Relaxed surfaces of Sr4Sb6O19 (I41/amd)

Miller indices refer to the conventional cell with roughly a = 7.4 Å, c = 31.4 Å. A slab's termination, or an adsorbate's site, needn't be the most stable one. Unless it was free, the lattice is the bulk crystal's, which may come from another functional.

A (314) slab (190 O, 60 Sb and 40 Sr atoms), relaxed in r2SCAN with the first 106 atoms held:
290
Lattice="16.3573 0 0 3.3441 23.1479 0 0 0 26.6236" pbc="T T F"
O 3.912 3.319 11.325
O 9.532 0.395 11.389
Sb 8.179 4.726 11.409
O 6.825 9.057 11.428
O 8.165 14.234 11.377
Sb 18.029 16.3 11.409
O 11.536 18.366 11.44
O 12.446 6.133 11.493
O 4.925 11.193 11.731
O 2.324 11.85 11.74
O 6.521 3.731 11.795
Sb 13.948 7.429 11.769
Sb 5.77 7.462 11.784
O 5.28 17.551 11.822
Sr 7.45 19.006 11.798
Sr 15.628 19.012 11.8
O 9.581 20.475 11.759
O 9.198 3.104 11.878
O 13.104 11.695 11.968
O 4.57 5.838 12.115
O 15.338 8.789 12.095
Sb 3.257 10.155 12.122
Sr 11.414 10.162 12.142
O 3.357 19.693 12.069
Sr 4.907 21.742 12.145
Sb 13.107 21.762 12.137
O 3.253 0.623 12.206
O 7.526 11.617 12.233
O 18.299 14.489 12.178
O 16.371 16.632 12.424
O 13.762 17.256 12.444
O 1.354 2.758 12.509
Sb 9.015 12.876 12.528
Sb 17.193 12.876 12.528
O 16.676 22.994 12.548
O 4.267 8.496 12.612
O 1.658 9.121 12.633
O 10.503 14.136 12.823
O 11.432 1.982 12.85
Sb 4.922 3.991 12.919
Sr 13.122 4.011 12.912
O 16.088 11.264 12.878
Sr 6.616 15.59 12.915
Sb 14.773 15.597 12.935
O 13.459 19.914 12.941
O 14.672 6.059 12.988
O 2.691 16.964 12.961
O 4.925 14.058 13.088
O 12.749 8.201 13.235
O 8.832 22.648 13.178
O 8.448 5.278 13.298
Sr 2.401 6.741 13.256
Sr 10.58 6.747 13.259
O 15.705 13.902 13.316
O 13.104 14.56 13.326
Sb 4.081 18.323 13.288
Sb 12.26 18.291 13.272
O 11.509 22.022 13.262
O 6.493 7.386 13.616
Sb 16.357 9.452 13.648
O 11.204 16.695 13.628
O 5.584 19.619 13.564
Sb 9.851 21.026 13.648
O 5.153 2.209 13.667
O 9.864 11.519 13.679
O 14.118 22.433 13.732
Sb 4.097 0.614 14.023
Sb 12.276 0.581 14.008
O 3.253 4.345 13.97
O 17.01 5.002 13.979
Sr 5.778 12.158 14.037
Sr 13.956 12.164 14.039
O 7.909 13.627 13.998
O 8.193 20.031 14.034
O 3.608 10.703 14.061
O 10.87 19.405 14.117
O 11.432 4.847 14.207
O 13.666 1.941 14.334
O 18.043 12.846 14.308
Sb 1.585 3.308 14.361
Sr 9.742 3.315 14.381
O 16.627 7.641 14.417
Sr 3.235 14.894 14.384
Sb 11.435 14.914 14.376
O 4.925 16.923 14.445
O 6.242 22.138 14.354
O 5.854 4.769 14.472
O 14.699 9.784 14.663
O 12.09 10.409 14.683
O 3.026 19.058 14.748
Sb 7.343 6.029 14.767
Sb 15.521 6.029 14.767
O 15.004 16.147 14.787
O 2.595 1.649 14.851
O 16.343 2.273 14.872
O 14.416 4.416 15.117
O 8.831 7.288 15.062
O 13.104 18.282 15.089
Sr 4.944 8.742 15.154
Sb 13.101 8.75 15.174
O 17.376 10.116 15.2
O 11.787 13.067 15.18
Sb 6.594 20.291 15.158
Sr 14.794 20.311 15.151
O 16.344 22.359 15.227
O 3.253 7.21 15.327
O 8.099 3.14 6.745
O 1.747 3.75 7.007
Sr 2.921 5.837 7.119
O 3.511 8.264 7.485
O 15.701 15.014 7.709
O 16.336 5.618 7.778
O 4.4 22.513 7.776
O 4.949 5.19 7.912
O 4.964 16.503 8.046
O 13.854 7.48 8.052
O 16.003 1.834 8.224
O 13.396 10.169 8.231
Sb 9.055 3.41 8.258
O 10.353 4.788 8.284
O 14.733 15.93 8.302
Sb 0.525 3.585 8.392
Sr 16.679 17.701 8.405
Sr 6.744 6.383 8.452
Sb 8.213 17.692 8.493
O 11.287 12.531 8.644
O 8.624 13.093 8.64
O 18.004 19.753 8.55
Sr 5.547 20.516 8.644
O 12.989 4.944 8.754
Sb 14.704 5.906 8.761
Sb 12.414 8.735 8.835
O 11.776 19.099 8.805
O 8.286 20.647 8.783
O 15.958 21.943 8.849
Sr 13.53 2.351 8.915
O 8.305 15.766 8.86
Sr 13.879 20.662 8.853
O 11.209 7.222 9.049
Sb 4.161 8.972 9.042
O 5.557 10.234 9.006
O 9.532 21.055 9.082
Sb 0.05 0.062 9.161
O 9.821 1.958 9.186
Sr 5.083 3.277 9.229
Sb 9.82 11.572 9.228
O 14.203 13.096 9.232
O 15.24 4.044 9.386
O 7.771 4.21 9.475
O 10.8 9.822 9.463
O 8.219 10.507 9.548
O 6.622 18.128 9.549
O 4.008 18.762 9.527
O 3.633 1.349 9.649
Sb 7.427 14.221 9.62
O 14.85 18.643 9.558
Sb 15.518 14.346 9.652
Sb 11.424 5.444 9.85
Sr 13.09 17.2 9.804
O 14.638 0.341 9.919
O 1.719 3.519 9.86
O 5.005 7.501 9.913
O 6.2 12.691 9.915
O 17 15.606 9.853
Sb 4.914 17.037 9.85
O 9.25 18.302 10.054
O 3.554 21.411 10.062
O 2.862 9.603 10.249
O 12.124 1.012 10.312
Sb 10.707 19.667 10.273
Sb 18.816 19.764 10.281
O 15.137 6.69 10.427
Sr 14.724 10.921 10.353
O 5.963 15.316 10.353
O 3.31 15.972 10.364
O 11.711 3.596 10.601
Sb 6.626 10.858 10.638
O 12.076 21.093 10.588
O 1.015 0.735 10.681
O 13.067 8.786 10.673
O 16.443 12.93 10.694
O 17.74 18.088 10.658
O 6.597 20.972 10.729
Sb 16.421 22.407 10.653
Sr 8.252 22.648 10.704
Sr 12.266 13.53 10.831
O 7.183 6.367 10.917
Sr 4.061 13.603 10.94
Sb 2.457 2.06 11.031
O 9.825 5.726 10.976
O 14.358 15.162 11.013
Sb 10.595 1.95 11.052
O 10.097 12.072 11.104
O 14.739 21.381 11.148
O 17.359 20.762 11.179
O 10.941 1.365 15.423
O 7.198 15.801 15.355
Sr 12.151 22.975 15.434
Sb 2.385 11.458 15.473
Sb 10.593 11.492 15.478
O 9.847 15.174 15.478
O 10.107 21.629 15.5
O 14.022 7.065 15.568
O 11.447 7.716 15.639
Sr 4.115 23.033 15.575
O 3.94 12.656 15.807
O 4.778 0.523 15.858
Sb 14.703 2.62 15.871
O 8.136 4.581 15.923
Sb 8.201 14.216 15.93
O 6.925 18.518 15.888
O 9.62 9.845 15.956
O 12.411 15.496 15.981
O 4.946 20.696 16.14
O 6.27 6.79 16.219
Sb 5.872 16.939 16.24
O 18.647 21.282 16.18
O 2.019 3.778 16.251
O 9.176 12.505 16.323
O 6.529 13.151 16.304
Sb 13.88 16.865 16.307
Sr 4.058 5.388 16.448
Sr 12.317 5.37 16.35
O 4.632 15.245 16.497
O 15.3 18.295 16.55
O 14.947 0.844 16.634
O 16.281 5.935 16.584
Sb 3.297 19.625 16.611
Sr 11.364 19.654 16.617
O 13.155 21.203 16.557
Sb 9.763 8.061 16.673
O 3.303 10.066 16.696
O 7.598 21 16.719
Sr 1.518 7.965 16.766
O 4.286 17.951 16.799
O 18.155 15.18 16.935
O 12.965 2.925 16.959
O 13.462 9.324 17.041
O 7.162 0.896 17.067
O 17.855 12.121 17.069
Sb 17.263 22.315 17.088
Sb 9.02 22.374 17.088
Sb 11.386 1.84 17.226
O 10.447 3.576 17.181
Sb 4.884 13.497 17.261
O 18.102 18.489 17.256
O 10.108 6.161 17.39
O 11.447 11.492 17.355
Sr 3.235 1.727 17.531
O 15.592 3.37 17.463
O 16.06 20.718 17.479
O 5.755 9.183 17.617
O 14.588 15.644 17.603
O 12.565 17.679 17.564
Sb 0.899 4.506 17.666
Sb 8.846 4.704 17.696
Sr 13.113 13.737 17.663
Sr 10.539 16.146 17.706
O 1.506 0.233 17.781
O 12.3 0.274 17.822
O 8.2 8.341 17.817
O 8.449 14.671 17.766
O 9.846 0.95 18.123
O 2.084 5.926 18.052
Sb 6.57 7.352 18.06
Sb 17.851 13.775 18.126
O 6.102 16.707 18.124
Sb 16.386 18.799 18.052
O 10.334 21.418 18.107
O 10.826 8.623 18.287
Sb 12.17 9.959 18.278
Sb 4.327 10.233 18.344
O 5.313 11.873 18.317
Sr 3.364 16.545 18.328
O 3.757 20.007 18.435
Sr 5.833 21.352 18.435
Sr 14.015 21.711 18.53
O 7.941 23.097 18.498
O 3.537 13.877 18.625
O 8.158 3.212 18.687
O 7.603 5.773 18.67
O 4.964 6.724 18.689
Sr 9.576 12.827 18.75
Sb 7.929 1.254 18.769
O 11.259 14.286 18.776
O 17.957 22.457 18.827
Sr 16.117 1.261 18.887
O 1.421 3.185 18.925
O 3.326 9.808 19.784
O 12.774 10.664 19.835

A (114) slab (114 O, 36 Sb and 24 Sr atoms), relaxed in r2SCAN with the first 64 atoms held:
174
Lattice="10.4595 0 0 5.2298 18.6979 0 0 0 28.2284" pbc="T T F"
O 3.349 0.962 11.787
O 9.725 0.914 11.858
O 11.81 6.951 12.035
O 6.537 10.74 12.129
O 9.152 6.177 12.204
Sb 2.615 8.459 12.167
Sb 5.23 17.808 12.167
O 3.88 9.966 12.298
O 5.964 16.003 12.475
O 12.34 15.956 12.546
O 9.152 3.364 12.79
O 3.922 7.126 12.844
Sr 2.612 4.895 12.92
Sb 7.863 4.893 12.893
Sb 5.248 14.222 12.923
Sr 10.456 14.247 12.915
O 1.307 2.632 12.966
O 6.494 6.31 12.985
O 4.478 12.402 13.25
O 8.596 12.402 13.25
O 11.767 12.402 13.25
O 6.537 3.474 13.534
O 6.494 18.494 13.515
Sb 2.633 1.212 13.607
Sr 7.842 1.211 13.581
Sb 5.248 10.581 13.577
Sr 10.456 10.556 13.586
O 3.922 2.742 13.711
O 14.382 17.678 13.656
O 5.964 8.8 14.026
O 12.34 8.848 13.955
O 14.339 14.837 14.202
Sb 5.23 6.996 14.334
Sb 13.074 16.345 14.334
O 9.152 18.626 14.296
O 6.537 14.064 14.372
O 11.81 17.852 14.466
O 4.496 5.192 14.642
O 8.579 5.144 14.713
O 6.537 11.25 14.957
O 11.767 15.012 15.012
Sb 5.212 3.41 15.091
Sr 10.463 3.435 15.082
O 3.922 10.518 15.134
Sb 7.827 12.78 15.061
Sr 13.078 12.781 15.087
O 9.195 14.196 15.153
O 1.863 1.59 15.418
O 5.982 1.59 15.418
O 9.152 1.59 15.418
O 3.965 7.682 15.683
Sr 7.848 9.097 15.748
O 9.152 11.36 15.702
Sb 10.441 18.468 15.745
O 6.537 6.866 15.824
Sb 2.597 9.098 15.775
Sr 5.233 18.443 15.754
O 11.767 10.628 15.878
O 13.809 16.734 16.122
O 9.725 16.686 16.193
O 6.58 4.026 16.37
Sb 7.845 5.533 16.502
O 11.767 7.814 16.464
Sb 10.46 14.882 16.502
O 6.862 11.325 6.663
O 12.225 7.426 6.849
Sr 9.947 7.556 7.65
O 9.322 12.901 7.842
O 10.982 18.504 7.828
O 6.994 4.268 7.852
Sb 5.586 1.861 8.006
Sb 8.061 11.488 8.013
O 12.179 13.506 8.051
Sr 4.154 13.866 8.096
O 1.86 0.16 8.253
O 9.172 9.958 8.414
O 3.931 6.313 8.517
O 5.792 15.478 8.456
Sb 2.518 7.574 8.575
Sr 4.969 17.651 8.584
O 11.723 9.138 8.723
O 9.935 15.387 8.664
O 13.492 15.746 8.867
Sb 10.555 17.129 9.063
Sr 2.588 4.196 9.196
O 11.622 6.287 9.225
Sb 10.655 13.491 9.192
O 4.023 1.855 9.252
Sb 7.938 3.948 9.404
O 9.085 5.575 9.378
O 6.745 2.183 9.536
O 7.076 11.798 9.613
O 9.364 2.763 9.83
O 11.198 11.68 9.765
Sb 2.566 0.56 9.955
Sb 10.463 9.888 10.023
O 8.983 17.624 9.974
O 1.443 2.156 10.185
O 9.725 8.055 10.191
Sr 7.408 15.475 10.183
O 3.326 8.14 10.337
O 11.793 17.235 10.436
Sr 5.24 6.46 10.636
O 9.136 13.475 10.638
O 11.717 14.287 10.674
O 6.476 17.934 10.664
Sb 10.396 6.295 10.771
Sb 13.117 15.731 10.768
O 14.422 17.187 10.844
O 3.924 4.56 11.036
O 7.064 4.483 11.07
O 11.194 4.506 11.147
O 9.152 10.597 11.308
O 14.4 14.296 11.313
Sb 10.496 2.673 11.437
Sr 13.123 12.035 11.424
Sb 7.809 12.056 11.449
Sr 5.159 2.676 11.47
O 11.729 9.771 11.54
O 6.572 13.58 11.57
O 3.915 3.314 16.534
O 9.078 7.032 16.674
O 11.222 13.081 16.804
O 7.172 13.08 16.928
O 3.938 0.411 17.101
Sr 7.788 2 17.209
Sb 2.708 1.99 17.267
O 9.14 4.201 17.336
Sb 10.505 11.31 17.252
O 11.74 18.464 17.273
O 1.111 3.204 17.388
O 3.424 9.467 17.502
O 9.669 9.49 17.535
Sr 5.281 11.352 17.579
O 1.35 0.356 17.8
O 6.585 9.393 17.766
O 11.75 15.514 17.836
Sb 10.459 7.739 17.904
Sb 12.978 17.018 17.942
Sr 5.113 7.597 17.963
O 9.188 14.766 17.989
Sr 8.039 16.941 18.012
O 14.321 18.599 17.976
O 6.984 5.862 18.277
O 11.115 5.978 18.442
O 14.455 15.817 18.533
O 9.224 11.901 18.569
O 11.827 11.05 18.672
Sb 10.554 4.109 18.836
Sb 7.926 13.404 18.796
O 6.635 15.132 18.987
Sb 10.473 0.482 19.125
O 3.231 1.993 19.072
Sb 13.112 9.68 19.273
O 9.743 2.193 19.394
O 11.548 8.44 19.412
O 6.663 12.137 19.424
Sr 5.138 0.463 19.485
O 9.08 7.66 19.45
Sr 7.936 10.023 19.544
O 12.359 17.442 19.696
O 3.889 10.957 19.832
Sb 7.948 6.196 19.903
O 3.599 8.077 19.876
O 9.342 17.244 19.862
Sb 5.159 15.719 20.017
O 9.047 4.675 20.114
Sr 10.655 15.381 20.141
O 1.327 4.144 20.233
O 5.652 17.705 20.246
O 8.748 13.928 20.443
Sr 2.045 6.379 20.492
O 6.705 6.809 21.078
O 4.587 15.164 21.632

A (114) slab (114 O, 36 Sb and 24 Sr atoms), relaxed in r2SCAN with the first 64 atoms held:
174
Lattice="10.4595 0 0 5.2298 18.6979 0 0 0 28.2284" pbc="T T F"
O 3.349 0.962 11.787
O 9.725 0.914 11.858
O 11.81 6.951 12.035
O 6.537 10.74 12.129
O 9.152 6.177 12.204
Sb 2.615 8.459 12.167
Sb 5.23 17.808 12.167
O 3.88 9.966 12.298
O 5.964 16.003 12.475
O 12.34 15.956 12.546
O 9.152 3.364 12.79
O 3.922 7.126 12.844
Sr 2.612 4.895 12.92
Sb 7.863 4.893 12.893
Sb 5.248 14.222 12.923
Sr 10.456 14.247 12.915
O 1.307 2.632 12.966
O 6.494 6.31 12.985
O 4.478 12.402 13.25
O 8.596 12.402 13.25
O 11.767 12.402 13.25
O 6.537 3.474 13.534
O 6.494 18.494 13.515
Sb 2.633 1.212 13.607
Sr 7.842 1.211 13.581
Sb 5.248 10.581 13.577
Sr 10.456 10.556 13.586
O 3.922 2.742 13.711
O 14.382 17.678 13.656
O 5.964 8.8 14.026
O 12.34 8.848 13.955
O 14.339 14.837 14.202
Sb 5.23 6.996 14.334
Sb 13.074 16.345 14.334
O 9.152 18.626 14.296
O 6.537 14.064 14.372
O 11.81 17.852 14.466
O 4.496 5.192 14.642
O 8.579 5.144 14.713
O 6.537 11.25 14.957
O 11.767 15.012 15.012
Sb 5.212 3.41 15.091
Sr 10.463 3.435 15.082
O 3.922 10.518 15.134
Sb 7.827 12.78 15.061
Sr 13.078 12.781 15.087
O 9.195 14.196 15.153
O 1.863 1.59 15.418
O 5.982 1.59 15.418
O 9.152 1.59 15.418
O 3.965 7.682 15.683
Sr 7.848 9.097 15.748
O 9.152 11.36 15.702
Sb 10.441 18.468 15.745
O 6.537 6.866 15.824
Sb 2.597 9.098 15.775
Sr 5.233 18.443 15.754
O 11.767 10.628 15.878
O 13.809 16.734 16.122
O 9.725 16.686 16.193
O 6.58 4.026 16.37
Sb 7.845 5.533 16.502
O 11.767 7.814 16.464
Sb 10.46 14.882 16.502
O 6.951 11.093 6.595
O 12.224 7.445 6.855
Sr 9.918 7.545 7.677
Sr 14.126 14.405 7.716
O 7.092 4.335 7.806
O 9.207 12.909 7.86
O 11.135 18.504 7.877
Sb 5.591 1.801 7.991
Sb 8.037 11.419 8.005
O 12.028 13.5 7.96
O 1.788 0.295 8.242
O 9.202 9.935 8.426
O 5.438 15.749 8.417
O 3.925 6.317 8.504
Sb 2.517 7.583 8.592
O 11.745 9.148 8.734
O 9.889 15.387 8.719
Sr 15.324 18 8.65
O 12.772 16.191 8.801
Sb 10.772 17.055 9.08
O 4.04 1.855 9.249
Sr 2.591 4.178 9.194
O 11.634 6.286 9.229
Sb 10.577 13.509 9.179
Sb 7.951 3.956 9.386
O 9.109 5.581 9.391
O 6.755 2.221 9.503
O 7.069 11.743 9.612
O 9.004 17.639 9.711
O 9.374 2.756 9.822
O 11.166 11.704 9.771
Sb 2.62 0.535 9.936
Sb 10.466 9.902 10.03
Sr 7.29 15.495 9.984
O 1.46 2.134 10.198
O 9.745 8.059 10.202
O 3.338 8.128 10.345
Sr 5.25 6.456 10.635
O 9.096 13.484 10.647
O 11.718 14.291 10.639
O 6.481 17.936 10.65
Sb 10.403 6.296 10.777
Sb 13.016 15.833 10.781
O 14.387 17.226 10.81
O 11.57 17.312 10.75
O 3.93 4.558 11.034
O 7.076 4.483 11.063
O 11.203 4.504 11.147
O 9.15 10.598 11.319
O 14.349 14.398 11.258
Sb 10.507 2.673 11.432
Sb 7.8 12.063 11.439
Sr 13.135 12.08 11.376
Sr 5.171 2.666 11.457
O 11.741 9.781 11.537
O 6.54 13.585 11.543
O 3.916 3.315 16.536
O 9.078 7.032 16.677
O 11.223 13.081 16.808
O 7.171 13.082 16.93
O 3.938 0.412 17.105
Sr 7.787 1.999 17.206
Sb 10.504 11.31 17.25
Sb 2.707 1.991 17.264
O 9.139 4.201 17.338
O 11.739 18.463 17.275
O 1.111 3.203 17.388
O 3.424 9.467 17.502
O 9.67 9.489 17.537
Sr 5.281 11.35 17.57
O 1.35 0.358 17.802
O 6.584 9.394 17.768
O 11.749 15.514 17.837
Sb 10.459 7.738 17.903
Sb 12.978 17.017 17.941
Sr 5.113 7.595 17.96
O 9.188 14.766 17.992
Sr 8.037 16.94 18.008
O 14.32 18.599 17.975
O 6.985 5.862 18.279
O 11.116 5.977 18.443
O 14.459 15.818 18.531
O 9.222 11.899 18.567
O 11.824 11.048 18.674
Sb 10.555 4.107 18.834
Sb 7.926 13.403 18.793
O 6.64 15.132 18.998
Sb 10.472 0.481 19.125
O 3.234 1.998 19.07
Sb 13.111 9.68 19.273
O 9.744 2.194 19.396
O 11.55 8.437 19.413
O 6.66 12.137 19.421
Sr 5.14 0.459 19.483
O 9.081 7.66 19.452
Sr 7.938 10.022 19.545
O 12.362 17.44 19.696
O 3.887 10.956 19.835
Sb 7.95 6.194 19.904
O 3.6 8.078 19.877
O 9.335 17.247 19.861
Sb 5.159 15.72 20.019
O 9.054 4.676 20.118
Sr 10.651 15.388 20.141
O 1.333 4.139 20.229
O 5.651 17.706 20.247
O 8.758 13.909 20.443
Sr 2.049 6.376 20.489
O 6.712 6.801 21.087
O 4.59 15.165 21.635

A (215) slab (152 O, 48 Sb and 32 Sr atoms), relaxed in r2SCAN with the first 119 atoms held:
232
Lattice="16.538 0 0 -8.269 17.5666 0 0 0 29.69" pbc="T T F"
Sb 9.923 5.449 11.927
O 7.999 12.742 11.944
O 3.577 15.723 11.909
O 8.569 1.17 12.136
O 14.198 4.02 12.058
O 8.269 6.479 12.315
O 10.89 7.133 12.271
O 1.654 13.592 12.268
Sb -0.815 2.822 12.417
Sb 7.431 2.801 12.377
Sb -4.939 11.589 12.387
Sr 3.312 11.608 12.388
O 4.961 9.588 12.53
O -4.356 16.039 12.501
O -1.654 16.661 12.506
O 6.319 4.386 12.745
O 0.651 1.5 12.757
Sb 4.984 0.077 12.906
Sr 13.234 0.068 12.921
Sr 0.825 8.85 12.92
Sr 9.098 8.854 12.927
O -1.354 10.342 12.866
O 11.577 1.642 13.021
O 3.011 7.5 12.959
O 1.049 16.318 13.025
O -3.308 8.267 13.235
O -4.692 13.388 13.155
O 3.308 1.194 13.26
O 5.964 1.783 13.286
Sb 6.615 6.228 13.386
Sb -5.788 15.011 13.386
Sb 2.481 15.011 13.386
O 0 4.189 13.536
O 7.266 10.673 13.486
O 9.923 11.262 13.512
O -6.885 16.634 13.617
O 3.913 13.704 13.747
Sr 4.133 3.602 13.845
O 10.219 4.956 13.813
O 1.654 10.814 13.751
O 14.584 2.114 13.906
Sr 12.405 3.606 13.852
Sr -0.004 12.388 13.85
Sb 8.246 12.379 13.866
O 6.912 8.069 14.026
O -3.959 10.955 14.015
O 8.269 2.868 14.241
O 6.615 13.361 14.266
O 9.318 13.983 14.27
Sr 9.919 0.848 14.384
Sb 1.631 0.866 14.385
Sb -2.492 9.633 14.355
Sb 5.8 9.655 14.395
O 2.34 5.323 14.5
O 4.961 5.977 14.457
O 3.308 16.43 14.503
O 4.662 11.286 14.635
O -0.968 8.436 14.714
Sb 3.308 7.006 14.845
O -3.038 17.28 14.828
O 1.384 14.299 14.862
O 7.583 5.577 14.976
O 1.954 2.727 15.055
O 1.654 8.036 15.233
O 4.275 8.69 15.19
O -4.961 15.149 15.187
Sb 0.815 4.358 15.295
Sb 9.107 4.379 15.335
Sb 4.984 13.146 15.305
Sr -3.304 13.165 15.306
O 13.835 0.029 15.42
O 0 0.651 15.424
O -1.654 11.145 15.449
O 10.574 3.057 15.675
O -0.297 5.943 15.664
Sr 6.619 1.625 15.84
Sb 14.907 1.634 15.824
Sr 2.483 10.411 15.845
Sr 10.748 10.407 15.838
O 8.569 11.899 15.784
O 2.703 0.308 15.943
O 4.961 3.199 15.939
O -3.604 9.057 15.877
O 5.231 14.945 16.073
O 13.23 2.751 16.178
O -0.651 3.34 16.204
O 6.615 9.824 16.154
Sb 0 7.785 16.304
Sb -4.134 16.568 16.304
Sb 4.134 16.568 16.304
O 0.651 12.23 16.404
O 3.308 12.819 16.43
O 11.307 0.624 16.535
O 9.923 5.746 16.455
O 3.604 6.513 16.731
O -4.961 12.371 16.669
O -2.703 15.261 16.665
O 7.969 3.67 16.824
Sr 5.79 5.163 16.77
Sr 14.055 5.159 16.763
Sb 1.631 13.936 16.784
Sr 9.919 13.945 16.769
O 0.297 9.626 16.945
O 5.964 12.512 16.933
O 1.654 4.425 17.159
O 0 14.918 17.184
O 2.703 15.54 17.189
Sr 3.304 2.405 17.302
Sb 11.554 2.423 17.303
Sb -0.815 11.212 17.313
Sb 7.431 11.19 17.273
O 4.961 0.42 17.422
O 12.263 6.88 17.419
O -1.654 7.534 17.375
O 8.955 9.993 17.632
O -1.954 12.843 17.553
O 15.154 1.27 17.746
Sb -3.308 8.563 17.763
O -5.231 15.856 17.781
O 9.815 7.317 7.474
O 13.069 0.643 7.819
Sr 0.664 0.632 7.899
O 1.386 3.31 8.267
O 15.424 2.177 8.494
Sb 6.55 15.324 8.64
O 12.22 5.292 8.777
Sb 10.861 6.615 8.791
O -6.57 14.469 9.042
Sb -0.197 3.708 9.142
O 7.019 17.188 9.193
O -1.551 5 9.326
O -0.968 10.995 9.327
O 8.275 12.015 9.346
O 4.707 15.259 9.266
Sb 13.9 1.17 9.382
Sr 10.023 10.227 9.444
O 2.106 14.644 9.534
O 11.569 8.148 9.664
O 1.808 0.158 9.769
O 12.956 2.88 9.789
O 5.264 8.631 9.944
O 9.556 5.904 10.012
Sr 7.248 7.2 9.976
O 1.692 11.994 10.044
Sr -4.859 15.878 10.074
Sb 3.187 16.119 10.074
O 7.406 14.741 10.28
O 1.553 17.286 10.321
Sb 13.262 4.717 10.43
Sb 9.038 13.453 10.371
O 12.481 0.205 10.467
Sb 0.749 13.511 10.532
O -0.375 15.169 10.625
O 6.639 2.543 10.664
O 8.344 9.135 10.672
O -2.662 9.222 10.651
Sr 2.774 1.94 10.838
Sr 10.698 2.081 10.841
Sr 6.717 10.77 10.775
O 10.55 12.189 10.848
O 0.394 3.393 10.924
O 4.638 0.453 11.027
O -3.067 6.516 11.049
Sb -1.793 10.946 10.976
O 2.587 9.217 11.076
O 14.907 1.341 11.217
O -3.376 11.946 11.295
Sb 4.148 8.231 11.446
Sr 8.412 16.889 11.353
O 11.576 4.438 11.474
Sb 12.482 8.147 11.473
O -0.744 12.63 11.507
Sb -0.004 16.861 11.538
O 8.985 3.77 11.597
O -6.633 14.895 11.617
O 11.273 9.739 11.747
O 5.545 6.802 11.813
O 1.073 7.215 17.877
O 11.885 4.278 17.958
O -2.384 10.236 18.099
Sb -1.646 14.728 18.148
O 4.978 16.69 18.073
O 7.349 1.388 18.191
Sb 2.473 5.78 18.241
Sb 10.667 5.841 18.212
O 11.604 9.615 18.159
O 8.372 12.74 18.266
Sr 6.464 14.737 18.278
O 9.998 2.095 18.405
O 4.032 4.805 18.628
Sb 8.398 3.066 18.727
O 9.62 7.511 18.665
O 2.017 13.555 18.656
O 12.6 1.825 18.848
Sr -4.035 11.97 18.834
Sr 3.921 12.134 18.751
Sr -0.103 3.258 18.899
O 9.258 4.821 19.043
O -1.742 4.9 19.037
O 6.455 10.877 19.02
O -0.081 11.45 19.044
O -1.303 16.413 19.073
Sb 5.848 0.524 19.165
Sb 10.002 9.304 19.15
Sb 14.124 0.576 19.311
O 7.539 16.891 19.34
O -3.235 14.298 19.353
O 4.865 2.019 19.621
O -5.844 13.704 19.605
Sb -4.85 15.468 19.631
O 1.346 5.393 19.744
Sr -0.612 6.827 19.688
O -3.001 8.13 19.701
Sr 3.276 15.652 19.651
O 10.174 11.086 19.898
O 11.564 5.878 20.039
O 4.901 13.801 19.956
Sb 8.991 12.663 20.141
Sr 13.131 3.765 20.241
O 7.216 11.348 20.203
O -3.77 16.932 20.178
O 14.884 2.019 20.337
O 7.914 14.412 20.276
O 7.653 2.995 20.403
O -6.344 16.264 20.549
O 5.002 17.086 20.645
Sb 12.242 7.411 20.924
O 10.849 8.729 20.878
Sb 8.283 16.246 20.986
Sr 6.289 13.147 21.702
O 8.67 12.546 21.97
O 13.194 6.83 22.356
